Relaxed structures from a DFT study of HCN adsorbed on Si-terminated TaSi2(10-12)

They can include metastable forms and reference structures, such as a clean host or a free molecule. Learned potentials proposed many of the starting structures, and made any amorphous part.

A slab (CHNSi60Ta27), relaxed in rev-vdW-DF2 with the first 45 atoms held:
90
Lattice="14.3049 0 0 -4.6427 10.6756 0 0 0 22.5" pbc="T T F"
Si 10.787 1.638 6
Si 6.519 2.264 6.038
Si -0.298 5.197 6
Si 9.74 5.822 6.038
Si 2.923 8.755 6
Si -1.344 9.381 6.038
Si 13.721 0.529 6.488
Si 2.636 4.087 6.488
Si 5.857 7.646 6.488
Ta 8.317 0.564 6.88
Si 4.068 1.101 6.86
Ta 11.538 4.123 6.88
Si 7.289 4.66 6.86
Ta 0.454 7.681 6.88
Si 10.509 8.218 6.86
Ta 0.257 3.004 7.31
Ta 3.478 6.563 7.31
Ta 6.698 10.121 7.31
Ta 1.67 0.107 7.74
Ta 4.891 3.665 7.74
Ta 8.112 7.224 7.74
Si 9.069 3.049 7.759
Si -2.015 6.607 7.759
Si 1.205 10.166 7.759
Si 12.182 1.921 8.132
Si 1.098 5.48 8.132
Si 4.319 9.038 8.132
Si 6.761 2.045 8.581
Si 2.493 2.671 8.62
Si 9.981 5.604 8.581
Si 5.714 6.229 8.62
Si -1.103 9.162 8.581
Si 8.935 9.788 8.62
Si 9.695 0.936 9.069
Si -1.389 4.494 9.069
Si 1.831 8.053 9.069
Si 0.042 1.508 9.442
Si 3.263 5.067 9.442
Si 6.483 8.625 9.442
Ta 4.291 0.971 9.461
Ta 7.512 4.53 9.461
Ta 10.733 8.088 9.461
Ta 10.536 3.411 9.891
Ta -0.548 6.97 9.891
Ta 2.672 10.528 9.891
Ta 11.938 0.507 10.29
Si 5.048 3.45 10.329
Ta 0.863 4.059 10.322
Si 8.265 7.006 10.313
Ta 4.087 7.635 10.309
Si -2.826 10.554 10.301
Si 8.199 2.309 10.682
Si 11.4 5.882 10.69
Si 0.325 9.434 10.69
Si 2.776 2.462 11.148
Si 12.771 3.062 11.159
Si 5.948 6.048 11.214
Si 1.712 6.618 11.192
Si 9.143 9.583 11.248
Si 4.9 10.2 11.171
Si 5.652 1.324 11.691
Si 8.902 4.907 11.686
Si -2.221 8.46 11.719
Ta 0.311 1.404 12.049
Ta 6.724 8.545 12.022
Ta 3.53 4.895 12.121
Si 10.394 1.923 12.202
Si -0.736 5.524 12.155
Si 2.519 9.059 12.23
Ta 3.293 0.179 12.369
Ta 6.523 3.829 12.437
Ta 9.767 7.35 12.381
Ta 7.898 0.935 12.845
Ta 11.135 4.47 12.838
Ta 0.054 8.018 12.827
Si 12.225 0.291 12.931
Si 4.292 7.423 12.945
Si 0.965 3.869 12.994
Si 7.46 6.289 13.185
Si -3.738 9.746 13.244
Si 2.838 2.379 13.563
Si 12.824 2.706 13.571
Si 8.886 3.329 13.617
Si 1.628 6.152 13.618
Si -2.217 6.876 13.629
Si 4.899 9.781 13.583
Si 0.97 10.457 13.628
N 5.023 3.94 13.653
C 3.847 3.848 14.242
H 3.616 4.37 15.181

A slab (CHNSi60Ta27), relaxed in rev-vdW-DF2 with the first 45 atoms held:
90
Lattice="14.3049 0 0 -4.6427 10.6756 0 0 0 22.5" pbc="T T F"
Si 10.787 1.638 6
Si 6.519 2.264 6.038
Si -0.298 5.197 6
Si 9.74 5.822 6.038
Si 2.923 8.755 6
Si -1.344 9.381 6.038
Si 13.721 0.529 6.488
Si 2.636 4.087 6.488
Si 5.857 7.646 6.488
Ta 8.317 0.564 6.88
Si 4.068 1.101 6.86
Ta 11.538 4.123 6.88
Si 7.289 4.66 6.86
Ta 0.454 7.681 6.88
Si 10.509 8.218 6.86
Ta 0.257 3.004 7.31
Ta 3.478 6.563 7.31
Ta 6.698 10.121 7.31
Ta 1.67 0.107 7.74
Ta 4.891 3.665 7.74
Ta 8.112 7.224 7.74
Si 9.069 3.049 7.759
Si -2.015 6.607 7.759
Si 1.205 10.166 7.759
Si 12.182 1.921 8.132
Si 1.098 5.48 8.132
Si 4.319 9.038 8.132
Si 6.761 2.045 8.581
Si 2.493 2.671 8.62
Si 9.981 5.604 8.581
Si 5.714 6.229 8.62
Si -1.103 9.162 8.581
Si 8.935 9.788 8.62
Si 9.695 0.936 9.069
Si -1.389 4.494 9.069
Si 1.831 8.053 9.069
Si 0.042 1.508 9.442
Si 3.263 5.067 9.442
Si 6.483 8.625 9.442
Ta 4.291 0.971 9.461
Ta 7.512 4.53 9.461
Ta 10.733 8.088 9.461
Ta 10.536 3.411 9.891
Ta -0.548 6.97 9.891
Ta 2.672 10.528 9.891
Ta 11.95 0.522 10.306
Si 5.043 3.44 10.31
Ta 0.87 4.068 10.304
Si 8.267 6.998 10.305
Ta 4.083 7.633 10.306
Si -2.818 10.573 10.321
Si 8.169 2.326 10.692
Si 11.393 5.878 10.687
Si 0.323 9.441 10.69
Si 12.769 3.076 11.173
Si 1.695 6.636 11.172
Si 4.911 10.2 11.178
Si 2.705 2.443 11.261
Si 5.907 6.004 11.258
Si 9.149 9.589 11.308
Si -2.178 8.435 11.647
Si 5.648 1.363 11.715
Si 8.858 4.913 11.729
Ta 0.269 1.422 12.002
Ta 3.489 4.946 12.043
Ta 6.729 8.509 12.023
Si 10.375 1.96 12.226
Si -0.699 5.533 12.187
Si 2.526 9.04 12.195
Ta 3.347 0.201 12.387
Ta 6.531 3.782 12.39
Ta 9.747 7.337 12.379
Ta 7.911 0.914 12.833
Ta 11.136 4.49 12.824
Ta 0.041 8.048 12.84
Si 11.95 0.226 12.944
Si 4.349 7.373 12.949
Si 1.05 3.893 12.954
Si 7.361 6.211 13.24
Si 4.133 2.636 13.261
Si -3.63 9.792 13.334
Si 8.857 3.325 13.642
Si 1.7 6.259 13.586
Si -2.256 6.908 13.632
Si 4.858 9.72 13.598
Si 1.01 10.442 13.621
Si -1.269 2.988 13.671
N 13.265 1.116 13.84
C 0.205 0.563 14.192
H 0.757 1.101 14.973

A slab (CHNSi60Ta27), relaxed in rev-vdW-DF2 with the first 45 atoms held:
90
Lattice="14.3049 0 0 -4.6427 10.6756 0 0 0 22.5" pbc="T T F"
Si 10.787 1.638 6
Si 6.519 2.264 6.038
Si -0.298 5.197 6
Si 9.74 5.822 6.038
Si 2.923 8.755 6
Si -1.344 9.381 6.038
Si 13.721 0.529 6.488
Si 2.636 4.087 6.488
Si 5.857 7.646 6.488
Ta 8.317 0.564 6.88
Si 4.068 1.101 6.86
Ta 11.538 4.123 6.88
Si 7.289 4.66 6.86
Ta 0.454 7.681 6.88
Si 10.509 8.218 6.86
Ta 0.257 3.004 7.31
Ta 3.478 6.563 7.31
Ta 6.698 10.121 7.31
Ta 1.67 0.107 7.74
Ta 4.891 3.665 7.74
Ta 8.112 7.224 7.74
Si 9.069 3.049 7.759
Si -2.015 6.607 7.759
Si 1.205 10.166 7.759
Si 12.182 1.921 8.132
Si 1.098 5.48 8.132
Si 4.319 9.038 8.132
Si 6.761 2.045 8.581
Si 2.493 2.671 8.62
Si 9.981 5.604 8.581
Si 5.714 6.229 8.62
Si -1.103 9.162 8.581
Si 8.935 9.788 8.62
Si 9.695 0.936 9.069
Si -1.389 4.494 9.069
Si 1.831 8.053 9.069
Si 0.042 1.508 9.442
Si 3.263 5.067 9.442
Si 6.483 8.625 9.442
Ta 4.291 0.971 9.461
Ta 7.512 4.53 9.461
Ta 10.733 8.088 9.461
Ta 10.536 3.411 9.891
Ta -0.548 6.97 9.891
Ta 2.672 10.528 9.891
Ta 11.949 0.513 10.301
Si 5.062 3.442 10.313
Ta 0.866 4.074 10.298
Si 8.268 6.999 10.31
Ta 4.09 7.618 10.288
Si -2.824 10.552 10.31
Si 8.186 2.322 10.697
Si 11.398 5.887 10.695
Si 0.31 9.442 10.706
Si 12.776 3.088 11.174
Si 1.689 6.636 11.171
Si 9.138 9.57 11.243
Si 4.924 10.196 11.172
Si 2.693 2.461 11.26
Si 5.93 6.016 11.254
Si 5.648 1.328 11.736
Si 8.877 4.92 11.712
Si -2.214 8.488 11.721
Ta 0.279 1.411 12.018
Ta 3.5 4.976 12.014
Ta 6.735 8.519 12.027
Si 10.416 1.915 12.214
Si -0.689 5.476 12.202
Si 2.568 9.009 12.177
Ta 3.308 0.246 12.438
Ta 6.566 3.788 12.385
Ta 9.774 7.347 12.378
Ta 7.931 0.914 12.827
Ta 11.135 4.475 12.84
Ta 0.055 8.024 12.834
Si 12.234 0.258 12.946
Si 1.098 3.828 12.941
Si 4.359 7.373 12.931
Si 4.244 2.808 13.236
Si 7.372 6.225 13.242
Si -3.771 9.778 13.252
Si 12.742 2.632 13.578
Si 8.878 3.295 13.608
Si 1.694 6.203 13.583
Si -2.205 6.867 13.623
Si 4.902 9.758 13.576
Si 1.049 10.382 13.708
N 3.594 1.569 14.273
C 4.184 0.405 14.626
H -0.918 10.493 15.433

A slab (CHNSi60Ta27), relaxed in rev-vdW-DF2 with the first 45 atoms held:
90
Lattice="14.3049 0 0 -4.6427 10.6756 0 0 0 22.5" pbc="T T F"
Si 10.787 1.638 6
Si 6.519 2.264 6.038
Si -0.298 5.197 6
Si 9.74 5.822 6.038
Si 2.923 8.755 6
Si -1.344 9.381 6.038
Si 13.721 0.529 6.488
Si 2.636 4.087 6.488
Si 5.857 7.646 6.488
Ta 8.317 0.564 6.88
Si 4.068 1.101 6.86
Ta 11.538 4.123 6.88
Si 7.289 4.66 6.86
Ta 0.454 7.681 6.88
Si 10.509 8.218 6.86
Ta 0.257 3.004 7.31
Ta 3.478 6.563 7.31
Ta 6.698 10.121 7.31
Ta 1.67 0.107 7.74
Ta 4.891 3.665 7.74
Ta 8.112 7.224 7.74
Si 9.069 3.049 7.759
Si -2.015 6.607 7.759
Si 1.205 10.166 7.759
Si 12.182 1.921 8.132
Si 1.098 5.48 8.132
Si 4.319 9.038 8.132
Si 6.761 2.045 8.581
Si 2.493 2.671 8.62
Si 9.981 5.604 8.581
Si 5.714 6.229 8.62
Si -1.103 9.162 8.581
Si 8.935 9.788 8.62
Si 9.695 0.936 9.069
Si -1.389 4.494 9.069
Si 1.831 8.053 9.069
Si 0.042 1.508 9.442
Si 3.263 5.067 9.442
Si 6.483 8.625 9.442
Ta 4.291 0.971 9.461
Ta 7.512 4.53 9.461
Ta 10.733 8.088 9.461
Ta 10.536 3.411 9.891
Ta -0.548 6.97 9.891
Ta 2.672 10.528 9.891
Ta 11.951 0.502 10.308
Si 5.027 3.436 10.304
Ta 0.858 4.071 10.297
Si 8.288 7.016 10.327
Ta 4.078 7.631 10.333
Si -2.81 10.565 10.314
Si 8.186 2.32 10.687
Si 11.419 5.87 10.693
Si 0.322 9.439 10.7
Si 12.758 3.086 11.178
Si 5.933 5.994 11.15
Si 1.69 6.633 11.169
Si 9.205 9.601 11.156
Si 4.911 10.184 11.168
Si 2.687 2.453 11.266
Si 5.639 1.345 11.716
Si 8.887 4.893 11.683
Si -2.184 8.454 11.691
Ta 0.256 1.408 12.034
Ta 3.48 4.948 12.015
Ta 6.797 8.524 12.078
Si 10.363 1.957 12.217
Si -0.687 5.482 12.219
Si 2.526 9.066 12.195
Ta 3.334 0.228 12.395
Ta 6.534 3.762 12.358
Ta 9.714 7.417 12.455
Ta 7.911 0.913 12.82
Ta 0.048 8.03 12.848
Si 12.111 0.347 12.932
Si 1.115 3.858 12.934
Ta 11.116 4.49 12.856
Si 4.406 7.364 13.031
Si -3.638 9.826 13.15
Si 4.148 2.658 13.243
Si 6.452 6.037 13.549
N 7.852 7.162 13.547
Si 12.792 2.705 13.598
Si 8.835 3.341 13.632
Si 1.787 6.295 13.578
Si -2.221 6.889 13.621
Si 4.897 9.79 13.597
Si 1.009 10.428 13.63
C 8.274 8.426 13.841
H 8.21 8.85 14.848
